Relaxed point defects in MgAl2O4 (P4122)

Each is one defect in a periodic cell, named by the atoms that it adds and removes. Nearby atoms may have rearranged, and its site needn't be the most stable one. Unless it was free, the lattice is the bulk crystal's, which may come from another functional.

One Mg vacancy (Al32Mg15O64, charge -1, atomic moments summing to 0.9 μB), loosely relaxed in r2SCAN:
111
Lattice="5.6933 5.6933 -8.006 5.6933 -5.6933 -8.006 -5.6933 5.6933 -8.006" pbc="T T T"
Mg 4.375 5.727 -22.1
Mg 5.687 4.291 -20.02
O 4.187 5.629 -19.985
O 7.191 2.895 -19.926
O 5.742 1.509 -18.061
O 2.798 4.194 -18.122
Al 7.088 2.847 -18.015
O 5.748 4.186 -17.973
O 2.774 1.499 -17.906
O 8.476 1.51 -17.94
O 2.804 7.198 -17.929
Al 4.229 4.238 -17.016
O 4.174 0.064 -16.054
O 7.181 2.799 -16.119
O 1.566 2.855 -16.116
O 4.183 5.756 -16.057
O 1.504 8.474 -16.111
O 7.211 0.064 -15.977
Al 2.768 1.44 -15.988
Mg 5.692 1.416 -16.016
Al 8.615 1.442 -16.04
O 1.51 5.761 -15.971
Al 2.843 7.091 -16.019
O 1.591 -0.002 -15.941
O 4.203 2.8 -15.912
Al 1.442 4.237 -15.02
Al 1.456 9.907 -14.994
O 2.909 1.509 -14.09
O 8.61 1.499 -14.124
Al -1.35 2.826 -14.069
O -0.058 4.203 -14.053
O 5.636 4.187 -14.058
O 2.892 7.196 -14.107
O -0.056 9.857 -14.056
Mg 4.29 0.004 -14.016
O 5.642 1.51 -13.97
Al 4.295 2.847 -14.016
Mg -1.42 5.686 -14.009
Mg 4.282 5.688 -14.015
O -0.07 7.196 -13.97
Al -1.411 8.537 -14.007
O 2.897 4.19 -13.915
O -0.061 1.526 -13.839
Al 1.462 1.449 -12.999
Al 7.168 1.451 -13.031
Al 1.437 7.137 -13.012
O 7.207 -0.056 -12.066
O -1.516 2.915 -12.101
O 4.193 2.896 -12.105
O 1.501 5.63 -12.053
O -1.506 8.587 -12.103
Al 2.85 -1.407 -12.008
Mg 5.702 -1.411 -12.01
Al 8.545 -1.397 -12.018
O 1.523 -0.071 -12.049
O 4.19 -0.064 -11.972
Mg -0.012 4.282 -12.015
Al 2.841 4.286 -12.018
Mg 5.696 4.292 -12.011
O -1.517 5.638 -11.958
O 4.167 5.623 -11.976
O 7.206 -2.78 -11.922
O 1.513 2.905 -11.908
O 7.196 2.894 -11.921
Al 4.252 1.444 -11.014
Al -1.442 1.452 -11.038
Al -1.478 7.144 -10.993
Al 4.227 7.143 -11.026
O 2.793 -1.504 -10.111
O 0.064 1.508 -10.059
O 5.76 1.503 -10.055
O -2.919 4.194 -10.096
O 2.783 4.181 -10.115
Al 7.043 -2.867 -9.954
O 5.749 -1.491 -9.971
Mg 1.408 -0.005 -10.011
Mg 7.109 -0.007 -10.016
Al 1.401 2.847 -10.014
Al 7.101 2.843 -10.018
O 0.053 4.184 -9.96
O 5.747 4.164 -9.969
Mg 1.401 5.697 -10.009
O 2.798 1.503 -9.918
Al 4.247 -1.456 -9.005
Al -1.467 4.248 -9.012
Al 4.235 4.212 -9.031
O 4.18 0.068 -8.054
O 1.507 2.794 -8.107
O 4.1 5.693 -8.084
O 1.507 0.063 -7.968
Mg -0.002 1.406 -8.01
Al 2.847 1.398 -8.006
Mg 5.692 1.397 -8.009
O 4.125 -2.838 -7.908
O -1.51 2.794 -7.913
O 4.186 2.781 -7.913
Al 1.461 -1.455 -7.01
Al 1.464 4.248 -7.008
O 2.886 1.505 -6.096
O -0.055 4.184 -6.058
O -0.067 1.508 -5.96
Al -1.404 2.847 -6.006
O 2.891 -1.498 -5.903
O -2.786 4.181 -5.904
O 2.915 4.194 -5.922
Al 1.438 1.451 -4.981
O -1.516 2.905 -4.111
Al 2.839 -1.398 -4.001
O 1.503 -0.064 -4.038
O 0.057 1.525 -2.179
Mg 1.318 0.032 -1.922

One Al vacancy (Al31Mg16O64, charge -2, atomic moments summing to 0.9 μB), loosely relaxed in r2SCAN:
111
Lattice="5.6933 5.6933 -8.006 5.6933 -5.6933 -8.006 -5.6933 5.6933 -8.006" pbc="T T T"
Mg 4.298 5.696 -22.035
Mg 5.688 4.279 -20.016
O 4.186 5.632 -19.996
O 7.203 2.892 -19.92
Al 4.24 7.131 -19.032
O 2.784 1.541 -18.123
O 5.76 1.511 -18.089
O 2.814 4.232 -18.139
Al 1.485 2.822 -17.971
Al 7.093 2.843 -18.01
O 5.76 4.193 -17.99
O 8.495 1.506 -17.919
O 2.797 7.19 -17.933
Al 4.241 4.253 -17.017
O 1.384 2.957 -16.156
O 9.892 0.075 -16.055
Mg 5.546 1.436 -16.058
O 7.199 2.793 -16.115
O 4.186 5.776 -16.061
O 1.511 8.449 -16.112
O 7.192 0.075 -15.976
Mg 0.15 1.439 -15.973
Al 8.542 1.414 -16.016
O 1.511 5.777 -15.969
Al 2.849 7.081 -16.015
O 4.315 2.957 -15.875
Al 7.115 4.229 -15.009
Al 1.456 4.253 -15.015
Al 1.443 9.861 -14.98
Mg 4.167 0.047 -14.092
O 8.588 1.507 -14.112
Al 4.213 2.822 -14.059
O 2.9 7.19 -14.097
O 5.614 1.507 -13.982
Al -1.396 2.844 -14.022
O -0.063 4.194 -14.04
O 5.647 4.204 -14.01
Mg -1.405 5.684 -14.015
Mg 4.297 5.682 -14.006
O -0.054 7.194 -13.97
Al -1.411 8.537 -14.013
O -0.075 9.849 -14.041
O -0.064 1.511 -13.942
O 2.914 1.54 -13.909
O 2.884 4.231 -13.892
Al 1.461 1.451 -12.993
Al 7.116 1.455 -13.04
Al 1.456 7.13 -12.999
O 7.204 -0.046 -12.075
O -1.506 2.893 -12.111
O 4.205 2.939 -12.07
O -1.496 8.602 -12.138
O 7.185 -2.754 -11.955
Al 2.853 -1.405 -12.002
Mg 5.689 -1.39 -12.029
Al 8.53 -1.402 -12.024
O 1.493 -0.08 -12.037
O 4.176 -0.073 -11.963
Mg 0.009 4.279 -12.016
Al 2.86 4.291 -12.001
Mg 5.701 4.304 -11.995
O -1.489 5.614 -11.988
O 1.512 5.631 -12.035
O 1.501 2.908 -11.889
O 7.2 2.892 -11.926
O 4.186 5.647 -11.949
Al 4.24 1.454 -11.044
Al -1.458 7.144 -11.032
O 2.801 -1.511 -10.094
O 0.057 1.5 -10.055
O 5.748 1.509 -10.064
O -2.884 4.154 -10.122
O 2.806 4.196 -10.083
O 5.776 -4.187 -10.043
O 5.743 -1.489 -10.016
Mg 1.409 -0.01 -10.011
Mg 7.093 -0.011 -10.018
Al 1.414 2.843 -10.013
Al 7.098 2.842 -10.022
O 0.079 4.155 -9.985
O 5.783 4.187 -9.958
Mg 1.399 5.696 -9.996
O 2.796 1.5 -9.915
Mg -4.16 5.743 -9.934
Al 4.276 -1.464 -9.016
Al -1.437 4.169 -9.044
Al 4.274 4.262 -9.007
O 4.186 0.057 -8.053
O 1.501 2.793 -8.102
O -1.39 5.588 -8.061
O 1.51 0.056 -7.966
Mg 0.002 1.396 -8.001
Al 2.848 1.398 -8.01
Mg 5.695 1.396 -8.018
O -4.296 5.591 -7.957
O 4.19 -2.9 -7.91
O -1.506 2.756 -7.912
O 4.195 2.793 -7.917
Al 1.423 4.261 -7.012
O 2.9 1.5 -6.104
O -0.085 4.186 -6.059
O -0.051 1.508 -5.954
Al -1.4 2.842 -5.997
O 2.896 -1.511 -5.924
O -2.805 4.153 -5.896
O 2.891 4.196 -5.936
Al 1.457 1.455 -4.973
O 1.521 -0.074 -4.056
O -1.503 2.892 -4.092
Al 2.845 -1.404 -4.016
Al -1.419 1.455 -2.978

One interstitial O atom (Al32Mg16O65, charge -2), loosely relaxed in r2SCAN:
113
Lattice="5.6933 5.6933 -8.006 5.6933 -5.6933 -8.006 -5.6933 5.6933 -8.006" pbc="T T T"
Mg 4.302 5.708 -21.964
Al 2.837 4.282 -19.997
Mg 5.691 4.266 -19.983
O 4.181 5.602 -19.953
O 7.211 2.878 -19.912
Al 4.285 6.999 -18.78
O 2.732 4.16 -18.146
O 5.772 1.482 -18.043
Al 7.099 2.837 -17.993
O 5.774 4.104 -17.961
O 2.613 7.247 -17.999
O 2.806 1.487 -17.921
O 8.508 1.506 -17.887
O 4.425 6.111 -17.155
Al 4.185 4.337 -16.983
O 1.538 2.793 -16.107
O 7.222 2.786 -16.077
O 1.258 5.808 -16.059
Al 2.872 6.836 -16.139
O 1.458 8.536 -16.106
O 4.192 0.029 -16.042
O 1.519 0.067 -15.956
O 9.903 0.077 -16.016
Mg 0.037 1.434 -15.973
Al 2.871 1.406 -16
Mg 5.701 1.396 -15.994
Al 8.564 1.418 -15.972
O 7.228 0.065 -15.939
O 4.224 2.715 -15.911
O 3.343 5.063 -15.582
Al 1.674 4.332 -15.062
Al 1.447 9.935 -15.004
O 2.908 1.449 -14.076
O 8.609 1.508 -14.078
O 0.019 4.186 -14.05
O 2.873 7.168 -14.123
Mg 4.29 -0.026 -14.006
Al 4.276 2.821 -13.985
Al -1.345 2.855 -13.957
O 5.63 4.177 -14.049
Mg -1.352 5.671 -14.01
Al -1.41 8.537 -13.982
O -0.063 9.88 -14.028
O -0.036 1.505 -13.934
O 5.646 1.487 -13.944
Mg 4.211 5.629 -13.933
O -0.073 7.218 -13.941
O 2.864 4.019 -13.679
Al 1.465 1.473 -12.96
Al 7.159 1.457 -12.981
Al 1.448 7.127 -13.008
O 7.171 -0.087 -12.079
O -1.49 2.873 -12.052
O -1.513 8.572 -12.092
Mg 5.684 -1.457 -12.032
Al 2.845 -1.426 -12.001
O 1.526 -0.084 -12.048
O 4.187 -0.096 -11.963
O 4.25 2.867 -12.048
Al -2.816 4.254 -11.989
Mg 0.036 4.254 -11.993
Mg 5.708 4.277 -12.004
O -1.486 5.619 -11.957
O 1.535 5.647 -12.008
O 7.173 -2.836 -11.943
O 1.57 2.919 -11.866
O 7.186 2.926 -11.925
Al 2.876 4.262 -11.932
O 4.203 5.624 -11.915
Al 4.238 1.422 -11.006
Al -1.434 7.127 -10.993
O 0.277 1.639 -10.209
O 2.807 -1.516 -10.085
O 5.7 1.541 -10.053
O -2.896 4.207 -10.096
O 2.83 4.214 -10.05
O 5.765 -4.191 -10.029
Al 7.104 -2.85 -10.002
O 5.716 -1.546 -9.998
Mg 1.382 -0.003 -10.002
Mg 6.998 0.008 -10.046
Al 1.484 2.884 -9.996
Al 7.066 2.863 -9.983
O 5.756 4.217 -9.954
Mg -4.268 5.699 -10
Mg 1.418 5.707 -9.984
O 2.841 1.501 -9.879
O 0.093 4.219 -9.925
Al 4.258 -1.445 -8.976
Al -1.446 4.226 -9.009
Al 4.277 4.266 -8.965
Mg 0.019 1.461 -8.106
O 1.533 2.808 -8.081
O 1.49 0.06 -7.951
O 4.153 0.065 -8.03
Al 2.844 1.392 -7.99
Mg 5.656 1.482 -8.011
O 4.209 -2.896 -7.881
O -1.517 2.767 -7.937
O 4.175 2.822 -7.879
Al 1.456 -1.453 -6.985
Al 1.457 4.246 -6.985
O 2.892 1.493 -6.093
Al -1.447 2.799 -6.051
O -0.071 4.14 -6.063
O -0.099 1.446 -6.017
O 2.922 -1.504 -5.898
O -2.795 4.162 -5.904
O 2.901 4.186 -5.891
Al 1.423 1.416 -5.031
O -1.511 2.858 -4.112
O 1.516 -0.07 -4.05
Al -1.438 1.449 -2.974

One interstitial O atom (Al32Mg16O65, charge -1, atomic moments summing to 0.9 μB), relaxed in r2SCAN:
113
Lattice="5.6933 5.6933 -8.006 5.6933 -5.6933 -8.006 -5.6933 5.6933 -8.006" pbc="T T T"
Mg 4.272 5.67 -21.998
Mg 5.688 4.228 -20.014
O 4.147 5.57 -20.018
O 7.216 2.849 -19.909
Al 4.247 7.051 -18.974
O 2.79 4.201 -18.094
Al 7.114 2.787 -18.009
Al 1.42 2.853 -17.972
O 5.79 4.004 -18.005
O 2.795 1.502 -17.885
O 8.497 1.477 -17.885
O 2.715 7.209 -17.891
O 4.965 6.196 -17.527
Al 4.301 4.38 -17.045
O 1.504 2.803 -16.072
O 7.204 2.759 -16.08
O 1.479 8.49 -16.063
O 4.176 0.048 -16.028
O 7.197 0.03 -15.951
O 9.881 0.055 -16.024
Mg 0.01 1.411 -15.957
Al 2.849 1.427 -15.965
Mg 5.676 1.407 -15.998
Al 8.533 1.385 -15.977
Al 2.792 7.073 -15.96
O 1.508 0.063 -15.931
O 4.193 2.816 -15.905
O 1.427 5.755 -15.934
O 3.971 5.645 -15.78
Al 1.46 4.247 -14.967
Al 7.134 4.21 -14.99
Al 1.444 9.941 -14.971
O 2.871 1.511 -14.053
O 8.572 1.484 -14.085
Mg 4.263 0.004 -13.982
Al -1.42 2.825 -13.966
Al 4.272 2.86 -13.998
O -0.074 4.17 -14.027
O 5.64 4.187 -14.014
Mg -1.423 5.669 -13.988
O 2.87 7.214 -14.049
O -0.086 9.844 -14.05
O -0.079 1.497 -13.916
O 5.621 1.504 -13.949
O 2.909 4.206 -13.874
Mg 4.27 5.704 -13.89
O -0.093 7.182 -13.945
Al 7.128 1.438 -12.985
Al 1.42 7.124 -12.989
Al 1.382 1.448 -12.859
O 1.541 -0.172 -12.091
O -1.57 2.887 -12.081
O 4.22 2.9 -12.074
O -1.53 8.549 -12.096
Al 2.851 -1.44 -11.986
Mg 5.689 -1.423 -11.993
Al 8.525 -1.421 -11.997
O 7.179 -0.077 -12.037
O 1.622 3.027 -11.985
Al -2.853 4.263 -11.976
Mg -0.005 4.252 -11.985
Al 2.875 4.321 -11.995
Mg 5.707 4.265 -11.976
O 1.512 5.639 -12.018
O 7.19 -2.807 -11.884
O 4.191 -0.082 -11.947
O 7.177 2.887 -11.887
O -1.518 5.612 -11.938
O 4.206 5.632 -11.902
Al 4.246 1.435 -11.005
Al -1.447 7.123 -10.97
O 0.343 1.627 -10.817
O 2.801 -1.536 -10.081
Al 1.474 2.855 -10.062
O -2.905 4.184 -10.065
O 2.817 4.192 -10.068
O 5.763 -4.184 -10.007
Mg 1.311 -0.036 -10.027
Mg 7.076 -0.002 -9.982
O 5.726 1.508 -10.021
Al 7.087 2.834 -9.974
Mg -4.278 5.69 -9.964
Mg 1.403 5.662 -9.98
O 0.069 7.123 -10.031
O 5.748 -1.523 -9.942
O 2.801 1.48 -9.911
O 0.063 4.139 -9.934
O 5.76 4.181 -9.925
Al 4.238 -1.465 -8.982
Al -1.453 4.224 -8.978
Al 4.255 4.239 -8.971
O 1.448 2.727 -8.137
O 1.492 0.021 -7.954
O 4.16 0.044 -8.028
Al 2.821 1.362 -8.009
Mg 5.658 1.405 -7.986
O 4.183 -2.913 -7.88
Mg -0.041 1.327 -7.892
O -1.513 2.753 -7.894
O 4.15 2.779 -7.897
Al 1.421 4.2 -7.014
O 2.866 1.477 -6.092
Al -1.428 2.839 -5.982
Al 4.258 2.819 -5.989
O -0.077 4.16 -6.042
O 2.882 -1.517 -5.891
O -0.071 1.499 -5.901
O 2.863 4.144 -5.916
O -2.782 4.167 -5.902
Al 1.45 1.434 -4.961
O -1.498 2.883 -4.067
O 1.509 -0.072 -4.006
Al -1.437 1.453 -2.952

One interstitial Mg atom (Al32Mg17O64, charge +2), loosely relaxed in r2SCAN:
113
Lattice="5.6933 5.6933 -8.006 5.6933 -5.6933 -8.006 -5.6933 5.6933 -8.006" pbc="T T T"
Mg 5.648 4.282 -20.054
O 7.132 2.879 -19.981
O 4.15 5.643 -19.991
Al 4.234 7.144 -19.017
O 5.738 1.497 -18.059
Al 7 2.835 -18.073
O 2.743 4.197 -18.112
O 5.678 4.176 -18.008
Al 1.427 8.544 -18
O 2.795 1.531 -17.891
O 8.49 1.554 -17.93
O 2.799 7.184 -17.897
Al 4.213 4.246 -17.018
O 9.868 0.092 -16.072
O 7.214 2.82 -16.139
O 1.476 2.908 -16.05
O 1.523 8.472 -16.095
O 1.519 0.092 -15.955
O 4.188 0.074 -16.047
O 7.199 0.074 -15.98
Al 2.871 1.404 -15.992
Mg 5.693 1.414 -16.014
Al 8.516 1.404 -16.036
O 4.166 5.736 -16.027
Al 2.874 7.106 -15.996
O 4.172 2.821 -15.888
O 1.487 5.661 -15.907
Al 1.437 9.945 -15.025
Al 1.782 4.233 -14.778
O 8.591 1.531 -14.137
O 2.897 1.554 -14.097
O 0.052 4.204 -14.073
O 2.908 7.17 -14.106
O -0.09 9.877 -14.097
Mg 4.281 0.006 -14.009
Mg 9.961 0.002 -14.029
O -0.083 1.541 -13.994
O 5.649 1.498 -13.969
Al -1.43 2.825 -13.968
Al 4.386 2.836 -13.954
O 5.709 4.176 -14.02
Mg 4.387 5.717 -13.955
O -0.076 7.188 -13.996
Mg -1.429 5.731 -13.948
O 3.116 4.205 -13.772
Al 1.433 1.462 -13.02
Al 7.153 1.453 -13.013
Al 1.441 7.125 -13.032
Al 2.765 -1.404 -12.1
O 1.447 -0.059 -12.118
O 7.183 -0.066 -12.071
O -1.483 2.908 -12.101
O 1.551 5.616 -12.069
O -1.54 8.583 -12.121
Mg 5.664 -1.403 -12.037
Al 8.521 -1.401 -12.037
O 4.142 -0.077 -11.952
O 4.255 2.879 -12.046
Al -2.828 4.292 -11.983
Mg 0.029 4.29 -11.985
Mg 5.739 4.282 -11.973
O -1.489 5.627 -11.95
O 7.176 -2.786 -11.92
O 1.536 2.907 -11.92
O 7.233 2.889 -11.901
Al 2.928 4.289 -11.922
O 4.247 5.635 -11.903
Al 4.253 1.432 -10.989
Al -1.46 7.147 -11.009
O 2.577 -1.488 -10.249
Al 7.124 -2.869 -10.053
Mg 1.307 0.024 -10.066
Mg 7.123 0.037 -10.074
O 0.041 1.526 -10.054
O -2.879 4.188 -10.085
O 2.805 4.188 -10.075
O 5.776 -4.152 -10.028
O 5.771 1.494 -10.026
Al 1.401 2.849 -10.002
O 0.078 4.191 -9.958
Mg -4.268 5.696 -9.992
Mg 1.412 5.699 -10.012
O 5.642 -1.489 -9.949
O 2.785 1.476 -9.915
O 5.784 4.183 -9.924
Al 3.913 -1.46 -9.245
Al -1.428 4.249 -8.994
Al 4.256 4.252 -8.996
O 4.206 -0.033 -8.114
O 1.495 2.79 -8.106
Mg 5.693 -4.316 -8.008
O 4.217 -2.785 -7.971
Mg 5.693 -1.362 -8.007
O 1.528 0.043 -7.994
Mg 0 1.402 -8.008
Al 2.82 1.413 -8.025
Mg 5.693 1.484 -8.008
O -1.494 2.79 -7.909
O 4.171 2.78 -7.926
Al 1.48 -1.448 -7.004
Al 1.429 4.249 -7.021
O 2.894 1.491 -6.124
O -0.078 4.192 -6.057
O -0.041 1.526 -5.961
Al -1.401 2.85 -6.013
Al 4.266 2.85 -6.022
O 2.95 -1.497 -5.909
O -2.805 4.188 -5.94
O 2.879 4.188 -5.93
Al 1.459 1.45 -5.004
O -1.536 2.907 -4.095
O 1.543 -0.05 -4.03
Al -1.433 1.462 -2.994

One interstitial Al atom (Al33Mg16O64, charge +3), loosely relaxed in r2SCAN:
113
Lattice="5.6933 5.6933 -8.006 5.6933 -5.6933 -8.006 -5.6933 5.6933 -8.006" pbc="T T T"
Mg 5.646 4.284 -20.052
O 7.13 2.877 -19.981
O 4.147 5.646 -19.992
Al 4.24 7.146 -19.02
O 5.738 1.5 -18.053
Al 6.998 2.834 -18.077
O 2.734 4.195 -18.111
O 5.678 4.178 -18.001
Al 1.425 8.547 -18.004
O 2.796 1.531 -17.876
O 8.499 1.558 -17.916
O 2.804 7.188 -17.894
Al 4.209 4.247 -17.025
O 9.863 0.095 -16.073
O 7.244 2.822 -16.137
O 1.394 2.97 -16.061
O 1.529 8.469 -16.095
O 1.524 0.095 -15.954
O 4.205 0.062 -16.043
O 7.182 0.063 -15.984
Al 2.901 1.358 -15.993
Mg 5.693 1.421 -16.014
Al 8.486 1.358 -16.034
O 4.133 5.734 -16.027
Al 2.901 7.152 -16.007
O 4.143 2.823 -15.891
O 1.397 5.591 -15.933
Al 1.439 9.944 -15.022
Al 1.827 4.227 -14.785
O 8.59 1.531 -14.151
O 0.056 4.219 -14.163
O 2.888 1.558 -14.111
O 2.896 7.164 -14.123
O -0.091 9.877 -14.099
Mg 4.289 0.004 -14
Mg 9.965 0 -14.027
O 5.649 1.5 -13.974
O -0.085 1.551 -13.999
Al -1.446 2.812 -13.963
Al 4.389 2.834 -13.951
O 5.709 4.178 -14.026
O -0.079 7.188 -14
Mg -1.44 5.745 -13.938
Mg 4.385 5.722 -13.949
O 3.131 4.207 -13.76
Al 1.431 1.459 -13.024
Al 7.15 1.454 -13.014
Al 1.438 7.128 -13.035
Al 2.764 -1.405 -12.105
O 1.447 -0.059 -12.122
O 7.177 -0.065 -12.069
O -1.473 2.912 -12.109
O 1.547 5.613 -12.08
O -1.546 8.583 -12.118
Mg 5.662 -1.401 -12.035
Al 8.518 -1.399 -12.04
O 4.256 2.877 -12.046
Al -2.825 4.295 -11.981
Mg 0.032 4.292 -11.985
Mg 5.74 4.283 -11.975
O -1.484 5.628 -11.952
O 7.167 -2.782 -11.912
O 4.146 -0.08 -11.942
O 1.532 2.906 -11.928
O 7.239 2.889 -11.903
Al 2.93 4.288 -11.916
O 4.247 5.635 -11.899
Al 4.256 1.434 -10.986
Al -1.457 7.148 -11.007
O 2.562 -1.486 -10.261
Al 7.139 -2.881 -10.058
Mg 1.308 0.029 -10.072
Mg 7.134 0.051 -10.083
O 0.042 1.525 -10.051
O -2.878 4.189 -10.085
O 2.802 4.186 -10.074
O 5.779 -4.143 -10.023
O 5.773 1.495 -10.021
Al 1.395 2.854 -10.007
O 0.077 4.19 -9.969
Mg -4.271 5.693 -9.994
Mg 1.405 5.697 -10.021
O 5.638 -1.474 -9.858
O 2.797 1.471 -9.898
O 5.784 4.184 -9.922
Al 3.867 -1.466 -9.236
Al -1.42 4.248 -9.002
Al 4.254 4.251 -8.999
O 4.298 -0.102 -8.088
O 1.482 2.797 -8.107
Mg 5.693 -4.331 -8.008
O 4.3 -2.723 -7.96
Al 5.694 -1.368 -8.008
O 1.561 0.041 -7.995
Mg 0 1.393 -8.008
Al 2.792 1.459 -8.014
Mg 5.693 1.499 -8.007
O -1.481 2.797 -7.909
O 4.165 2.776 -7.926
Al 1.485 -1.447 -6.997
Al 1.421 4.248 -7.013
O 2.89 1.495 -6.127
O -0.042 1.525 -5.964
Al -1.395 2.854 -6.009
Al 4.269 2.854 -6.017
O -0.076 4.191 -6.046
O 2.959 -1.498 -5.91
O -2.801 4.186 -5.941
O 2.878 4.189 -5.93
Al 1.454 1.453 -5.002
O -1.532 2.906 -4.087
O 1.546 -0.048 -4.03
Al -1.431 1.46 -2.991

O in place of one Mg atom (Al32Mg15O65, charge +2, atomic moments summing to 1.7 μB), loosely relaxed in r2SCAN:
112
Lattice="5.6933 5.6933 -8.006 5.6933 -5.6933 -8.006 -5.6933 5.6933 -8.006" pbc="T T T"
Mg 4.317 5.722 -22.011
Al 2.853 4.3 -20.019
Mg 5.689 4.293 -20.016
O 4.196 5.649 -19.988
O 7.189 2.89 -19.923
O 2.825 4.222 -18.111
O 5.724 1.511 -18.042
Al 7.044 2.87 -18.021
O 5.745 4.2 -17.979
O 2.755 1.511 -17.898
O 8.432 1.527 -17.895
Al 1.495 2.93 -17.93
O 2.803 7.187 -17.922
Al 4.259 4.263 -16.995
O 1.545 2.829 -16.099
O 7.148 2.831 -16.101
O 1.51 8.467 -16.113
O 4.124 0.047 -16.05
O 7.263 0.072 -15.963
Mg 5.666 1.406 -16.008
Al 2.821 1.492 -15.97
Al 8.453 1.523 -15.997
O 1.507 5.752 -15.972
O 4.189 5.762 -16.041
Mg 0.007 7.089 -16.008
Al 2.849 7.079 -16.01
O 4.204 2.807 -15.907
Al 1.449 4.247 -15.008
Al 1.472 9.837 -14.956
O 2.906 1.504 -14.089
O 8.616 1.498 -14.135
O -0.067 4.193 -14.058
O 2.889 7.195 -14.093
O -0.072 9.902 -14.083
Mg 4.289 -0.008 -13.988
O 5.638 1.499 -13.972
Al -1.381 2.868 -14.033
Al 4.301 2.852 -14.001
O 5.628 4.19 -14.04
Mg -1.417 5.709 -14.006
Mg 4.28 5.687 -14.014
O -0.077 7.221 -13.972
Al -1.417 8.544 -14.01
O -0.067 1.523 -13.869
O 2.894 4.183 -13.908
Al 7.153 1.434 -13.016
Al 1.493 1.457 -12.971
Al 1.424 7.134 -13.02
O 1.514 -0.066 -12.051
O 7.205 -0.08 -12.056
O -1.492 2.894 -12.115
O 4.191 2.892 -12.092
O -1.521 8.604 -12.106
Al 2.844 -1.404 -11.996
Mg 5.697 -1.432 -12.002
O 4.193 -0.086 -11.951
Mg -0.007 4.3 -12.002
Al 2.829 4.273 -12.027
Mg 5.705 4.279 -12.017
O -1.524 5.638 -11.96
O 1.512 5.642 -12.042
O 4.17 5.61 -11.964
O 1.502 2.91 -11.902
O 7.213 2.885 -11.927
O 7.17 -2.837 -11.842
Al 4.039 7.117 -11.086
Al 4.247 1.429 -11.016
Al -1.44 1.454 -11.002
Al -1.474 7.151 -11.006
O 2.778 -1.504 -10.106
O 5.752 1.51 -10.053
O -2.877 4.159 -10.109
O 2.794 4.194 -10.109
Mg 1.401 0.011 -10.005
Mg 7.099 0.007 -10.009
O 0.064 1.518 -10.048
Al 1.393 2.846 -10.002
Al 7.127 2.813 -10.024
O 5.803 4.181 -9.97
Mg -4.209 5.648 -9.99
Mg 1.384 5.693 -10.002
O 5.757 -1.567 -9.948
O 2.803 1.518 -9.914
O 0.063 4.192 -9.949
Al 4.269 4.088 -9.138
Al 4.231 -1.403 -9.032
Al -1.446 4.213 -9.004
O 5.395 -4.664 -8.523
O 4.257 5.833 -8.254
O 4.179 0.083 -8.053
O 1.507 2.803 -8.102
O 1.507 0.075 -7.963
Mg -0.001 1.412 -8
Al 2.832 1.408 -8.003
O 4.051 -2.802 -7.892
O -1.512 2.788 -7.899
O 4.191 2.806 -7.918
O -4.002 5.65 -7.944
Al 1.431 -1.414 -6.993
Al 1.451 4.241 -7.004
O 2.886 1.522 -6.096
Al -1.397 2.835 -6.003
O -0.055 4.179 -6.047
O 2.887 -1.492 -5.909
O -0.066 1.505 -5.949
O -2.781 4.168 -5.883
O 2.915 4.214 -5.929
Al 1.442 1.445 -4.994
O -1.506 2.877 -4.078
Al 2.849 -1.41 -4.012
O 1.5 -0.056 -4.018
O -0.106 1.335 -1.94
